Relaxed surfaces of MoBi23SeAs7Te24 (Cm)

Miller indices refer to the conventional cell with roughly a = 17.5 Å, b = 17.3 Å, c = 12.4 Å, beta = 91.2°. A slab's termination, or an adsorbate's site, needn't be the most stable one. Unless it was free, the lattice is the bulk crystal's, which may come from another functional.

A (001) slab (7 As, 23 Bi, 1 Mo, 1 Se and 24 Te atoms, net moment 2.9 μB), relaxed in r2SCAN+rVV10 with the first 32 atoms held:
56
Lattice="12.2998 0 0 0.0153 12.2998 0 0 0 24.1181" pbc="T T F"
Bi 11.536 0.765 10.227
Bi 5.389 6.919 10.349
Bi 5.243 0.927 10.359
Bi 2.309 3.852 10.364
Bi 8.3 4.004 10.391
Bi 11.381 7.058 10.359
Bi 8.46 9.995 10.364
Bi 2.15 10.163 10.422
Te 2.344 6.903 10.544
Te 5.41 9.964 10.544
Te 8.502 0.735 10.586
As 2.316 0.782 10.569
As 5.396 3.84 10.559
Te 11.569 3.799 10.586
As 8.468 6.908 10.559
As 11.53 9.985 10.569
Bi 2.316 0.967 13.421
Bi 5.274 3.992 13.396
Bi 8.316 7.031 13.396
Bi 11.345 9.985 13.421
As 2.424 3.782 13.621
As 5.477 6.831 13.622
As 8.53 9.881 13.621
Te 5.425 0.697 13.836
Te 11.612 6.875 13.836
Bi 2.331 6.953 13.82
Bi 5.359 9.977 13.82
Bi 8.517 0.753 13.893
Te 8.546 3.759 13.852
Bi 11.552 3.783 13.893
Te 2.359 9.953 13.854
Se 11.621 0.679 14.004
Te 5.448 0.713 7.437
Te 11.497 0.804 7.401
Te 11.595 6.853 7.437
Te 5.351 6.957 7.429
Te 8.516 3.788 7.466
Te 2.276 3.883 7.452
Te 2.377 9.935 7.49
Te 8.429 10.028 7.452
Bi 2.372 0.751 7.681
Bi 5.396 3.852 7.688
Bi 8.457 6.908 7.688
Bi 11.561 9.929 7.681
Te 5.598 3.611 16.386
Bi 2.511 3.673 16.432
Bi 5.598 6.71 16.435
Te 8.697 6.706 16.386
Bi 8.638 9.793 16.432
Te 2.179 0.557 16.455
Mo 11.719 0.582 16.461
Te 11.755 10.121 16.455
Te 2.451 6.767 16.749
Te 5.545 9.857 16.749
Te 8.914 0.619 16.829
Te 11.685 3.386 16.829
